Relaxed structures: I-4 BAsO4(100) on F-43m CdTe(110)

1 cell of BAsO4(100) on 1 of CdTe(110), with [010] along [1-10]; the film is strained by +3.8% and −4.1% in the plane and +0.8% along its normal. The learned potential PET-MAD placed the film on the substrate, for up to three pairs of terminations. DFT then relaxed up to 6 Å on each side of the interface, with the rest of the substrate held and the rest of the film rigid, and the same atoms of each slab alone.

The interface (9 As, 9 B, 10 Cd, 36 O and 10 Te atoms), relaxed in r2SCAN+rVV10:
74
Lattice="4.6152 0 0 0 6.5269 0 0 0 57.6" pbc="T T F"
Te 4.613 5.041 7.111
Cd 2.304 3.733 7.918
Cd 4.614 6.459 9.531
Te 2.305 1.579 9.66
Cd 2.308 3.264 11.922
Te 0 4.895 11.922
Cd 0 0 14.23
Te 2.308 1.632 14.23
Cd 2.308 3.264 16.537
Te 0 4.895 16.537
Cd 0 0 18.845
Te 2.308 1.632 18.845
Cd 2.308 3.264 21.152
Te 0 4.895 21.152
Cd 0 0 23.46
Te 2.308 1.632 23.46
Te 0.022 4.845 25.73
Cd 2.328 3.199 25.845
Cd 0.043 0.309 27.663
Te 2.356 1.745 28.24
O 4.204 5.84 29.8
O 1.748 4.189 30.477
As 0.257 4.92 30.935
B 2.512 3.426 31.313
O 3.853 3.606 31.517
O 1.849 2.495 32.109
O 0.853 5.604 32.395
O 3.75 0.679 32.638
B 0.172 6.434 33.345
As 2.51 1.547 33.366
O 1.196 0.739 34.036
O 4.072 5.702 34.409
O 3.219 2.433 34.614
O 1.46 3.968 34.918
B 2.487 3.198 35.636
As 0.18 4.806 35.639
O 3.512 3.972 36.366
O 1.76 2.399 36.624
O 0.926 5.666 36.885
O 3.787 0.708 37.148
As 2.497 1.532 37.876
B 0.189 6.454 37.877
O 1.205 0.709 38.607
O 4.067 5.662 38.866
O 3.234 2.403 39.126
O 1.48 3.971 39.389
B 2.497 3.19 40.119
As 0.189 4.795 40.118
O 3.512 3.972 40.849
O 1.76 2.399 41.107
O 0.926 5.666 41.368
O 3.787 0.708 41.631
As 2.497 1.532 42.359
B 0.189 6.454 42.36
O 1.205 0.709 43.09
O 4.067 5.662 43.349
O 3.234 2.403 43.609
O 1.48 3.971 43.872
B 2.497 3.19 44.602
As 0.189 4.795 44.601
O 3.523 3.957 45.324
O 1.763 2.415 45.612
O 0.901 5.674 45.855
O 3.765 0.691 46.209
As 2.464 1.533 46.865
B 0.183 6.412 46.907
O 1.214 0.684 47.602
O 4.136 5.591 47.889
O 3.159 2.493 48.1
O 1.235 3.699 48.754
B 2.566 3.463 48.899
As 0.181 4.989 49.361
O 3.373 4.088 49.812
O 0.809 5.954 50.465

The strained slab of I-4 BAsO4(100) alone (9 As, 9 B and 36 O atoms), relaxed in r2SCAN+rVV10:
54
Lattice="4.6152 0 0 0 6.5269 0 0 0 34.56" pbc="T T F"
O 4.184 5.953 6.951
O 1.64 4.133 7.605
As 0.199 4.994 8.057
B 2.438 3.489 8.507
O 3.771 3.702 8.681
O 1.826 2.515 9.297
O 0.854 5.615 9.53
O 3.774 0.716 9.798
As 2.524 1.565 10.531
B 0.192 6.446 10.492
O 1.225 0.728 11.196
O 4.083 5.715 11.557
O 3.228 2.45 11.78
O 1.469 3.988 12.08
B 2.495 3.219 12.797
As 0.188 4.828 12.795
O 3.52 3.993 13.527
O 1.768 2.419 13.786
O 0.934 5.687 14.046
O 3.796 0.728 14.309
As 2.505 1.552 15.038
B 0.197 6.474 15.038
O 1.213 0.729 15.768
O 4.076 5.683 16.027
O 3.242 2.423 16.287
O 1.488 3.992 16.551
B 2.505 3.211 17.28
As 0.197 4.816 17.279
O 3.52 3.993 18.01
O 1.768 2.419 18.268
O 0.934 5.687 18.529
O 3.796 0.728 18.792
As 2.505 1.552 19.52
B 0.197 6.474 19.521
O 1.213 0.729 20.251
O 4.076 5.683 20.51
O 3.242 2.423 20.77
O 1.488 3.992 21.034
B 2.505 3.211 21.763
As 0.197 4.816 21.762
O 3.531 3.978 22.485
O 1.771 2.436 22.773
O 0.909 5.694 23.017
O 3.773 0.712 23.371
As 2.472 1.554 24.026
B 0.191 6.432 24.068
O 1.222 0.704 24.763
O 4.144 5.611 25.05
O 3.167 2.514 25.261
O 1.243 3.719 25.915
B 2.575 3.484 26.06
As 0.189 5.009 26.522
O 3.382 4.109 26.973
O 0.818 5.975 27.626
